Relaxed structures from a DFT study of these cases:
- MoF6 adsorbed on a full inhibitor layer of bis(dimethylamino)dimethylsilane (bound by SiMe2(NMe2)2 → SiC4H12N* + C2H6N*; 1.1 per nm²) on bare TiN(100)
- the reaction MoF6 → MoF5* + F* at a full inhibitor layer of bis(dimethylamino)dimethylsilane (bound by SiMe2(NMe2)2 → SiC4H12N* + C2H6N*; 1.1 per nm²) on bare TiN(100)
- MoF6 adsorbed on a full inhibitor layer of bis(dimethylamino)dimethylsilane (bound by SiMe2(NMe2)2 → SiC4H12N* + C2H6N*; 1.1 per nm²), less one molecule per cell, on bare TiN(100)
- the reaction MoF6 → MoF5* + F* at a full inhibitor layer of bis(dimethylamino)dimethylsilane (bound by SiMe2(NMe2)2 → SiC4H12N* + C2H6N*; 1.1 per nm²), less one molecule per cell, on bare TiN(100)
- the reaction MoF6 → MoF6* (between the inhibitors) at a full inhibitor layer of bis(dimethylamino)dimethylsilane (bound by SiMe2(NMe2)2 → SiC4H12N* + C2H6N*; 1.1 per nm²), less one molecule per cell, on bare TiN(100)

They can include metastable forms and reference structures, such as a clean host or a free molecule. Learned potentials proposed many of the starting structures, and made any amorphous part.

A slab (C6F6H18MoN82SiTi80), relaxed in r2SCAN+rVV10 with the first 80 atoms held:
194
Lattice="13.3585 0 0 0 13.3585 0 0 0 27.5" pbc="T T F"
N 0 0 6
N 6.679 0 6
Ti 4.676 0.668 6
Ti 11.355 0.668 6
N 2.672 1.336 6
N 9.351 1.336 6
Ti 0.668 2.004 6
Ti 7.347 2.004 6
N 5.343 2.672 6
N 12.023 2.672 6
Ti 3.34 3.34 6
Ti 10.019 3.34 6
N 1.336 4.008 6
N 8.015 4.008 6
Ti 6.011 4.676 6
Ti 12.691 4.676 6
N 4.008 5.343 6
N 10.687 5.343 6
Ti 2.004 6.011 6
Ti 8.683 6.011 6
N 0 6.679 6
N 6.679 6.679 6
Ti 4.676 7.347 6
Ti 11.355 7.347 6
N 2.672 8.015 6
N 9.351 8.015 6
Ti 0.668 8.683 6
Ti 7.347 8.683 6
N 5.343 9.351 6
N 12.023 9.351 6
Ti 3.34 10.019 6
Ti 10.019 10.019 6
N 1.336 10.687 6
N 8.015 10.687 6
Ti 6.011 11.355 6
Ti 12.691 11.355 6
N 4.008 12.023 6
N 10.687 12.023 6
Ti 2.004 12.691 6
Ti 8.683 12.691 6
Ti 0 0 8.112
Ti 6.679 0 8.112
N 4.676 0.668 8.112
N 11.355 0.668 8.112
Ti 2.672 1.336 8.112
Ti 9.351 1.336 8.112
N 0.668 2.004 8.112
N 7.347 2.004 8.112
Ti 5.343 2.672 8.112
Ti 12.023 2.672 8.112
N 3.34 3.34 8.112
N 10.019 3.34 8.112
Ti 1.336 4.008 8.112
Ti 8.015 4.008 8.112
N 6.011 4.676 8.112
N 12.691 4.676 8.112
Ti 4.008 5.343 8.112
Ti 10.687 5.343 8.112
N 2.004 6.011 8.112
N 8.683 6.011 8.112
Ti 0 6.679 8.112
Ti 6.679 6.679 8.112
N 4.676 7.347 8.112
N 11.355 7.347 8.112
Ti 2.672 8.015 8.112
Ti 9.351 8.015 8.112
N 0.668 8.683 8.112
N 7.347 8.683 8.112
Ti 5.343 9.351 8.112
Ti 12.023 9.351 8.112
N 3.34 10.019 8.112
N 10.019 10.019 8.112
Ti 1.336 10.687 8.112
Ti 8.015 10.687 8.112
N 6.011 11.355 8.112
N 12.691 11.355 8.112
Ti 4.008 12.023 8.112
Ti 10.687 12.023 8.112
N 2.004 12.691 8.112
N 8.683 12.691 8.112
Ti 11.372 0.641 10.195
Ti 4.693 0.659 10.247
N 9.356 1.339 10.228
Ti 0.668 1.985 10.22
Ti 7.329 1.999 10.218
N 5.339 2.669 10.236
N 12.021 2.671 10.233
Ti 3.343 3.334 10.222
Ti 10.018 3.344 10.212
N 1.333 4.004 10.238
N 8.015 4.011 10.231
Ti 6.004 4.67 10.227
Ti 12.688 4.68 10.211
N 10.688 5.347 10.232
N 4.007 5.353 10.236
Ti 2.007 6.012 10.216
Ti 8.687 6.016 10.213
N 0.004 6.685 10.236
N 6.68 6.679 10.235
Ti 4.689 7.374 10.203
Ti 11.36 7.353 10.221
N 2.668 8.018 10.236
N 9.345 8.022 10.239
Ti 0.649 8.712 10.212
Ti 7.314 8.697 10.213
Ti 3.363 10.023 10.243
Ti 10.048 10.022 10.217
N 8.021 10.683 10.233
Ti 6.002 11.346 10.23
Ti 1.981 12.677 10.24
Ti 8.666 12.698 10.222
N 6.677 13.354 10.233
N 0 -0.001 10.277
N 2.676 1.327 10.252
N 5.342 9.353 10.254
N 12.024 9.358 10.272
N 1.347 10.681 10.265
Ti 12.716 11.372 10.326
N 4.004 12.027 10.252
N 10.685 12.021 10.253
Ti 2.595 1.371 12.24
Ti 9.364 1.37 12.209
Ti 12.025 2.692 12.22
Ti 5.358 2.761 12.235
Ti 1.336 4.03 12.228
Ti 8.033 4.014 12.219
Ti 3.987 5.348 12.223
Ti 10.684 5.347 12.226
Ti 0.013 6.664 12.225
Ti 6.678 6.661 12.224
Ti 2.681 8.01 12.224
Ti 9.341 8.007 12.222
Ti 8.009 10.668 12.217
Ti 6.809 -0.001 12.303
N 11.319 0.697 12.254
N 7.352 2.026 12.345
N 4.668 7.319 12.32
N 0.665 8.647 12.288
N 9.995 9.999 12.324
N 6.018 11.353 12.337
Ti 3.999 11.929 12.261
Ti 10.607 12.046 12.343
N 2.032 12.712 12.344
N 0.673 2.035 12.364
N 3.336 3.344 12.385
N 10.022 3.347 12.381
N 6.011 4.682 12.398
N 12.69 4.679 12.375
N 2.003 6.016 12.386
N 8.685 6.012 12.383
N 11.352 7.339 12.383
N 7.353 8.673 12.354
Ti 11.993 9.279 12.376
N 3.36 9.999 12.351
Ti 1.332 10.684 12.411
N 12.7 11.358 12.37
N 8.698 12.694 12.372
Ti 13.326 0.02 12.483
Ti 5.37 9.309 12.574
N 4.685 0.679 12.673
F 12.111 9.681 14.339
F 10.893 11.955 14.321
F 12.735 0.307 14.381
Si 4.965 0.455 14.397
F 1.175 10.278 14.364
N 5.33 9.111 14.521
Mo 12.933 11.606 14.469
N 6.713 0.081 14.596
H 4.269 11.385 14.608
H 3.224 9.083 14.687
H 7.359 2.092 14.826
H 6.449 11.343 14.798
H 5.041 2.925 14.946
H 7.403 9.129 14.905
H 8.629 0.86 15.006
H 8.125 11.93 14.992
C 4.046 12.358 15.075
H 2.965 12.497 15.089
C 7.577 1.1 15.214
H 4.041 7.583 15.225
C 4.113 8.686 15.185
C 7.069 12.139 15.199
F 1.132 12.441 15.218
C 4.557 2.02 15.332
H 3.478 2.2 15.307
C 6.471 8.772 15.344
H 6.566 7.677 15.478
H 4.367 12.217 16.114
H 4.074 9.047 16.222
H 7.457 1.104 16.303
F 12.451 11.505 16.323
H 6.947 12.166 16.289
H 4.852 1.923 16.381
H 6.379 9.201 16.351

A slab (C6F6H18MoN82SiTi80, net moment 2 μB), relaxed in r2SCAN+rVV10 with the first 80 atoms held:
194
Lattice="13.3585 0 0 0 13.3585 0 0 0 27.5" pbc="T T F"
N 0 0 6
N 6.679 0 6
Ti 4.676 0.668 6
Ti 11.355 0.668 6
N 2.672 1.336 6
N 9.351 1.336 6
Ti 0.668 2.004 6
Ti 7.347 2.004 6
N 5.343 2.672 6
N 12.023 2.672 6
Ti 3.34 3.34 6
Ti 10.019 3.34 6
N 1.336 4.008 6
N 8.015 4.008 6
Ti 6.011 4.676 6
Ti 12.691 4.676 6
N 4.008 5.343 6
N 10.687 5.343 6
Ti 2.004 6.011 6
Ti 8.683 6.011 6
N 0 6.679 6
N 6.679 6.679 6
Ti 4.676 7.347 6
Ti 11.355 7.347 6
N 2.672 8.015 6
N 9.351 8.015 6
Ti 0.668 8.683 6
Ti 7.347 8.683 6
N 5.343 9.351 6
N 12.023 9.351 6
Ti 3.34 10.019 6
Ti 10.019 10.019 6
N 1.336 10.687 6
N 8.015 10.687 6
Ti 6.011 11.355 6
Ti 12.691 11.355 6
N 4.008 12.023 6
N 10.687 12.023 6
Ti 2.004 12.691 6
Ti 8.683 12.691 6
Ti 0 0 8.112
Ti 6.679 0 8.112
N 4.676 0.668 8.112
N 11.355 0.668 8.112
Ti 2.672 1.336 8.112
Ti 9.351 1.336 8.112
N 0.668 2.004 8.112
N 7.347 2.004 8.112
Ti 5.343 2.672 8.112
Ti 12.023 2.672 8.112
N 3.34 3.34 8.112
N 10.019 3.34 8.112
Ti 1.336 4.008 8.112
Ti 8.015 4.008 8.112
N 6.011 4.676 8.112
N 12.691 4.676 8.112
Ti 4.008 5.343 8.112
Ti 10.687 5.343 8.112
N 2.004 6.011 8.112
N 8.683 6.011 8.112
Ti 0 6.679 8.112
Ti 6.679 6.679 8.112
N 4.676 7.347 8.112
N 11.355 7.347 8.112
Ti 2.672 8.015 8.112
Ti 9.351 8.015 8.112
N 0.668 8.683 8.112
N 7.347 8.683 8.112
Ti 5.343 9.351 8.112
Ti 12.023 9.351 8.112
N 3.34 10.019 8.112
N 10.019 10.019 8.112
Ti 1.336 10.687 8.112
Ti 8.015 10.687 8.112
N 6.011 11.355 8.112
N 12.691 11.355 8.112
Ti 4.008 12.023 8.112
Ti 10.687 12.023 8.112
N 2.004 12.691 8.112
N 8.683 12.691 8.112
Ti 11.367 0.645 10.207
Ti 4.69 0.66 10.244
N 2.674 1.329 10.239
N 9.356 1.338 10.233
Ti 0.665 1.99 10.222
Ti 7.332 1.994 10.225
N 5.341 2.669 10.236
N 12.02 2.671 10.234
Ti 3.343 3.334 10.218
Ti 10.018 3.342 10.211
N 1.334 4.007 10.233
N 8.015 4.009 10.233
Ti 6.006 4.671 10.226
Ti 12.687 4.681 10.207
N 10.687 5.349 10.234
N 4.008 5.353 10.236
Ti 2.006 6.013 10.213
Ti 8.686 6.016 10.214
N 0.004 6.684 10.236
N 6.682 6.68 10.235
Ti 4.69 7.373 10.203
Ti 11.363 7.361 10.224
N 2.668 8.017 10.235
N 9.344 8.023 10.241
Ti 0.652 8.707 10.215
Ti 7.313 8.698 10.218
Ti 3.365 10.018 10.231
Ti 10.046 10.025 10.22
N 8.02 10.685 10.239
Ti 6 11.349 10.233
N 4.004 12.024 10.239
Ti 1.988 12.676 10.228
Ti 8.676 12.695 10.235
N 6.68 13.352 10.243
N 5.344 9.353 10.254
N 12.024 9.357 10.258
N 1.338 10.684 10.256
Ti 12.688 11.357 10.266
N 10.687 12.022 10.257
N 13.357 13.352 10.254
Ti 2.593 1.371 12.223
Ti 9.367 1.366 12.219
Ti 12.027 2.684 12.223
Ti 5.358 2.763 12.233
Ti 1.334 4.019 12.221
Ti 8.031 4.014 12.222
Ti 3.986 5.348 12.222
Ti 10.685 5.348 12.226
Ti 0.011 6.669 12.225
Ti 6.679 6.664 12.225
Ti 2.678 8.011 12.224
Ti 9.348 8.007 12.225
Ti 8.009 10.668 12.225
Ti 3.984 11.936 12.245
Ti 0.003 0.041 12.347
N 11.343 0.701 12.303
N 4.668 7.318 12.318
N 0.677 8.652 12.307
N 9.999 10.003 12.332
Ti 1.353 10.667 12.338
N 6.014 11.355 12.34
N 2.016 12.703 12.328
Ti 6.8 13.351 12.319
N 0.666 2.027 12.375
N 7.351 2.022 12.36
N 3.335 3.346 12.378
N 10.023 3.348 12.38
N 6.011 4.683 12.398
N 12.69 4.681 12.373
N 2.003 6.013 12.38
N 8.686 6.013 12.383
N 11.35 7.331 12.367
N 7.351 8.675 12.356
Ti 12.006 9.299 12.357
N 3.349 10.003 12.351
Ti 10.629 12.047 12.353
N 8.692 12.695 12.382
N 12.692 11.355 12.472
Ti 5.355 9.32 12.566
N 4.663 0.681 12.653
F 12.121 9.429 14.347
F 1.229 10.623 14.329
F 10.805 12.073 14.346
F 13.26 13.308 14.339
Si 4.877 0.486 14.383
N 5.267 9.118 14.515
N 6.602 0.05 14.621
H 3.908 11.482 14.612
H 3.161 9.114 14.67
H 6.25 11.324 14.832
Mo 12.704 11.365 14.823
H 7.296 2.044 14.865
H 5.047 2.963 14.919
H 7.336 9.101 14.912
H 7.946 11.845 15.047
H 8.524 0.779 15.075
C 3.815 12.476 15.077
H 2.752 12.728 15.096
H 3.955 7.588 15.171
C 4.042 8.692 15.161
C 6.896 12.098 15.237
C 7.477 1.048 15.262
C 4.519 2.078 15.295
H 3.45 2.305 15.253
C 6.399 8.742 15.337
H 6.481 7.644 15.441
H 4.125 12.305 16.114
H 4.002 9.022 16.208
H 7.329 1.058 16.348
H 4.793 1.97 16.349
F 11.659 10.859 16.32
F 0.461 11.903 16.268
H 6.762 12.14 16.325
H 6.306 9.146 16.355

A slab (C6F6H18MoN82SiTi80), relaxed in r2SCAN+rVV10 with the first 80 atoms held:
194
Lattice="13.3585 0 0 0 13.3585 0 0 0 27.5" pbc="T T F"
N 0 0 6
N 6.679 0 6
Ti 4.676 0.668 6
Ti 11.355 0.668 6
N 2.672 1.336 6
N 9.351 1.336 6
Ti 0.668 2.004 6
Ti 7.347 2.004 6
N 5.343 2.672 6
N 12.023 2.672 6
Ti 3.34 3.34 6
Ti 10.019 3.34 6
N 1.336 4.008 6
N 8.015 4.008 6
Ti 6.011 4.676 6
Ti 12.691 4.676 6
N 4.008 5.343 6
N 10.687 5.343 6
Ti 2.004 6.011 6
Ti 8.683 6.011 6
N 0 6.679 6
N 6.679 6.679 6
Ti 4.676 7.347 6
Ti 11.355 7.347 6
N 2.672 8.015 6
N 9.351 8.015 6
Ti 0.668 8.683 6
Ti 7.347 8.683 6
N 5.343 9.351 6
N 12.023 9.351 6
Ti 3.34 10.019 6
Ti 10.019 10.019 6
N 1.336 10.687 6
N 8.015 10.687 6
Ti 6.011 11.355 6
Ti 12.691 11.355 6
N 4.008 12.023 6
N 10.687 12.023 6
Ti 2.004 12.691 6
Ti 8.683 12.691 6
Ti 0 0 8.112
Ti 6.679 0 8.112
N 4.676 0.668 8.112
N 11.355 0.668 8.112
Ti 2.672 1.336 8.112
Ti 9.351 1.336 8.112
N 0.668 2.004 8.112
N 7.347 2.004 8.112
Ti 5.343 2.672 8.112
Ti 12.023 2.672 8.112
N 3.34 3.34 8.112
N 10.019 3.34 8.112
Ti 1.336 4.008 8.112
Ti 8.015 4.008 8.112
N 6.011 4.676 8.112
N 12.691 4.676 8.112
Ti 4.008 5.343 8.112
Ti 10.687 5.343 8.112
N 2.004 6.011 8.112
N 8.683 6.011 8.112
Ti 0 6.679 8.112
Ti 6.679 6.679 8.112
N 4.676 7.347 8.112
N 11.355 7.347 8.112
Ti 2.672 8.015 8.112
Ti 9.351 8.015 8.112
N 0.668 8.683 8.112
N 7.347 8.683 8.112
Ti 5.343 9.351 8.112
Ti 12.023 9.351 8.112
N 3.34 10.019 8.112
N 10.019 10.019 8.112
Ti 1.336 10.687 8.112
Ti 8.015 10.687 8.112
N 6.011 11.355 8.112
N 12.691 11.355 8.112
Ti 4.008 12.023 8.112
Ti 10.687 12.023 8.112
N 2.004 12.691 8.112
N 8.683 12.691 8.112
Ti 11.375 0.637 10.213
Ti 4.692 0.662 10.244
N 2.675 1.331 10.236
N 9.359 1.338 10.24
Ti 0.659 1.991 10.217
Ti 7.329 1.997 10.226
N 5.34 2.669 10.234
N 12.019 2.671 10.24
Ti 3.345 3.336 10.222
Ti 10.02 3.338 10.216
N 1.333 4.007 10.237
N 8.016 4.007 10.234
Ti 6.006 4.67 10.228
Ti 12.689 4.686 10.211
N 10.686 5.345 10.234
N 4.007 5.354 10.235
Ti 2.005 6.015 10.215
Ti 8.685 6.012 10.213
N 0.005 6.687 10.237
N 6.68 6.679 10.236
Ti 4.687 7.373 10.204
Ti 11.361 7.351 10.221
N 2.667 8.019 10.237
N 9.343 8.019 10.238
Ti 0.65 8.711 10.223
Ti 7.31 8.695 10.218
Ti 3.369 10.015 10.228
Ti 10.049 10.022 10.209
N 8.02 10.684 10.235
Ti 6.003 11.349 10.23
N 4.005 12.025 10.235
Ti 1.983 12.676 10.214
Ti 8.679 12.699 10.224
N 6.684 13.351 10.244
N 0.004 -0.001 10.272
N 5.344 9.353 10.255
N 12.024 9.356 10.272
N 1.337 10.684 10.266
Ti 12.676 11.385 10.314
N 10.678 12.019 10.262
Ti 2.602 1.379 12.216
Ti 9.367 1.361 12.227
Ti 12.03 2.683 12.231
Ti 5.36 2.762 12.236
Ti 1.337 4.029 12.225
Ti 8.032 4.012 12.222
Ti 3.986 5.347 12.223
Ti 10.685 5.345 12.227
Ti 0.012 6.671 12.23
Ti 6.678 6.663 12.227
Ti 2.674 8.013 12.23
Ti 9.34 8.001 12.219
Ti 8.002 10.665 12.216
Ti 3.993 11.941 12.235
N 11.341 0.707 12.303
N 4.668 7.318 12.318
N 0.673 8.662 12.334
N 9.993 9.979 12.277
N 6.016 11.354 12.337
N 2.036 12.698 12.271
Ti 6.791 13.35 12.317
N 0.677 2.037 12.358
N 7.352 2.019 12.361
N 3.335 3.347 12.381
N 10.024 3.346 12.378
N 6.01 4.684 12.398
N 12.692 4.681 12.377
N 2.004 6.017 12.385
N 8.684 6.009 12.383
N 11.351 7.339 12.384
N 7.352 8.673 12.359
Ti 11.999 9.28 12.378
N 3.34 10.011 12.362
Ti 1.368 10.667 12.358
N 12.667 11.373 12.357
Ti 10.65 12.029 12.416
N 8.678 12.694 12.36
Ti 0.006 0.012 12.46
Ti 5.352 9.323 12.556
N 4.666 0.679 12.652
F 12.126 9.699 14.335
F 1.05 10.83 14.329
Si 4.899 0.509 14.385
F 10.474 11.531 14.362
Mo 12.527 11.763 14.445
F 0.57 13.289 14.397
N 5.257 9.122 14.511
N 6.615 0.041 14.617
H 3.924 11.53 14.648
H 3.154 9.182 14.718
H 6.219 11.319 14.831
H 7.371 2.013 14.851
H 5.145 2.991 14.859
H 7.327 9.091 14.916
F 11.685 0.025 15.033
H 7.927 11.806 15.031
H 2.742 12.792 15.025
H 8.561 0.711 15.071
H 3.898 7.59 15.065
C 4.031 8.688 15.147
C 3.802 12.533 15.086
H 3.534 2.39 15.233
C 6.884 12.081 15.23
C 7.523 1.015 15.252
C 4.596 2.131 15.264
C 6.388 8.706 15.314
H 6.477 7.602 15.358
H 4.047 12.389 16.144
H 4.034 8.921 16.22
H 7.375 1.035 16.338
H 4.889 2.044 16.314
F 12.778 11.483 16.328
H 6.761 12.128 16.319
H 6.287 9.05 16.352

A slab (C6F6H18MoN82SiTi80), relaxed in r2SCAN+rVV10 with the first 80 atoms held:
194
Lattice="13.3585 0 0 0 13.3585 0 0 0 27.5" pbc="T T F"
N 0 0 6
N 6.679 0 6
Ti 4.676 0.668 6
Ti 11.355 0.668 6
N 2.672 1.336 6
N 9.351 1.336 6
Ti 0.668 2.004 6
Ti 7.347 2.004 6
N 5.343 2.672 6
N 12.023 2.672 6
Ti 3.34 3.34 6
Ti 10.019 3.34 6
N 1.336 4.008 6
N 8.015 4.008 6
Ti 6.011 4.676 6
Ti 12.691 4.676 6
N 4.008 5.343 6
N 10.687 5.343 6
Ti 2.004 6.011 6
Ti 8.683 6.011 6
N 0 6.679 6
N 6.679 6.679 6
Ti 4.676 7.347 6
Ti 11.355 7.347 6
N 2.672 8.015 6
N 9.351 8.015 6
Ti 0.668 8.683 6
Ti 7.347 8.683 6
N 5.343 9.351 6
N 12.023 9.351 6
Ti 3.34 10.019 6
Ti 10.019 10.019 6
N 1.336 10.687 6
N 8.015 10.687 6
Ti 6.011 11.355 6
Ti 12.691 11.355 6
N 4.008 12.023 6
N 10.687 12.023 6
Ti 2.004 12.691 6
Ti 8.683 12.691 6
Ti 0 0 8.112
Ti 6.679 0 8.112
N 4.676 0.668 8.112
N 11.355 0.668 8.112
Ti 2.672 1.336 8.112
Ti 9.351 1.336 8.112
N 0.668 2.004 8.112
N 7.347 2.004 8.112
Ti 5.343 2.672 8.112
Ti 12.023 2.672 8.112
N 3.34 3.34 8.112
N 10.019 3.34 8.112
Ti 1.336 4.008 8.112
Ti 8.015 4.008 8.112
N 6.011 4.676 8.112
N 12.691 4.676 8.112
Ti 4.008 5.343 8.112
Ti 10.687 5.343 8.112
N 2.004 6.011 8.112
N 8.683 6.011 8.112
Ti 0 6.679 8.112
Ti 6.679 6.679 8.112
N 4.676 7.347 8.112
N 11.355 7.347 8.112
Ti 2.672 8.015 8.112
Ti 9.351 8.015 8.112
N 0.668 8.683 8.112
N 7.347 8.683 8.112
Ti 5.343 9.351 8.112
Ti 12.023 9.351 8.112
N 3.34 10.019 8.112
N 10.019 10.019 8.112
Ti 1.336 10.687 8.112
Ti 8.015 10.687 8.112
N 6.011 11.355 8.112
N 12.691 11.355 8.112
Ti 4.008 12.023 8.112
Ti 10.687 12.023 8.112
N 2.004 12.691 8.112
N 8.683 12.691 8.112
Ti 11.38 0.667 10.22
N 2.667 1.33 10.247
N 9.358 1.338 10.237
Ti 0.636 1.997 10.212
Ti 7.332 2.001 10.23
N 5.342 2.67 10.232
Ti 3.348 3.335 10.221
Ti 10.051 3.33 10.209
N 1.333 4.006 10.239
N 8.023 4.008 10.236
Ti 5.998 4.67 10.227
Ti 12.678 4.651 10.207
N 10.687 5.345 10.235
N 4.005 5.355 10.234
Ti 2.006 6.018 10.219
Ti 8.685 6.014 10.218
N 0.004 6.679 10.242
N 6.68 6.679 10.234
Ti 4.689 7.374 10.204
Ti 11.363 7.35 10.215
N 2.665 8.019 10.236
N 9.344 8.019 10.239
Ti 0.653 8.722 10.212
Ti 7.314 8.696 10.213
Ti 3.364 10.015 10.239
Ti 10.045 10.019 10.219
N 8.021 10.683 10.235
Ti 6.003 11.345 10.232
N 4.004 12.027 10.243
Ti 1.98 12.671 10.216
Ti 8.668 12.697 10.224
N 6.68 13.353 10.238
N 0.002 -0.001 10.259
Ti 4.698 0.664 10.256
N 12.022 2.669 10.266
N 12.02 9.348 10.256
N 5.343 9.353 10.253
N 1.343 10.685 10.26
Ti 12.702 11.364 10.317
N 10.68 12.029 10.26
Ti 2.593 1.382 12.218
Ti 9.36 1.372 12.221
Ti 5.364 2.765 12.238
Ti 1.335 4.036 12.224
Ti 8.026 4.021 12.219
Ti 3.986 5.348 12.222
Ti 10.683 5.335 12.224
Ti 0.011 6.67 12.223
Ti 6.677 6.664 12.225
Ti 2.681 8.016 12.226
Ti 9.342 8.003 12.223
Ti 8.001 10.667 12.219
Ti 3.998 11.926 12.235
N 11.349 0.684 12.309
N 0.686 2.027 12.339
N 10.009 3.348 12.342
N 12.695 4.691 12.334
N 4.667 7.326 12.322
N 0.679 8.661 12.324
N 3.366 10.006 12.339
N 9.999 10.001 12.339
N 12.639 11.337 12.27
N 6.01 11.352 12.346
N 2.038 12.709 12.307
Ti 6.792 13.348 12.312
N 7.353 2.023 12.361
N 3.332 3.344 12.378
N 6.011 4.688 12.398
N 2.002 6.019 12.387
N 8.688 6.011 12.386
N 11.354 7.337 12.355
N 7.353 8.674 12.356
Ti 12.013 9.301 12.383
Ti 1.294 10.709 12.448
Ti 10.607 12.039 12.373
N 8.695 12.692 12.376
Ti 13.356 13.317 12.446
Ti 12.036 2.68 12.539
N 4.667 0.679 12.65
Ti 5.37 9.313 12.584
F 12.001 2.726 14.341
Mo 12.879 11.41 14.316
Si 4.928 0.577 14.381
F 12.132 9.478 14.377
F 10.882 12.002 14.361
F 0.161 13.352 14.447
N 5.303 9.111 14.529
F 1.446 10.713 14.456
N 6.631 0.061 14.615
H 3.2 9.068 14.692
H 3.84 11.667 14.748
H 7.442 2.012 14.839
H 5.277 3.081 14.761
H 6.168 11.356 14.847
H 7.372 9.156 14.919
H 8.599 0.68 15.046
H 7.891 11.783 15.014
H 2.752 12.993 15.133
C 7.571 1.01 15.239
C 4.71 2.248 15.2
H 3.658 2.541 15.195
H 4.024 7.552 15.178
C 4.09 8.656 15.176
C 6.863 12.098 15.23
C 3.8 12.682 15.169
C 6.446 8.776 15.351
H 6.559 7.681 15.468
H 5.037 2.181 16.242
H 4.054 8.978 16.225
F 12.871 11.402 16.226
H 4.074 12.558 16.222
H 7.436 1.035 16.326
H 6.764 12.155 16.321
H 6.344 9.189 16.364
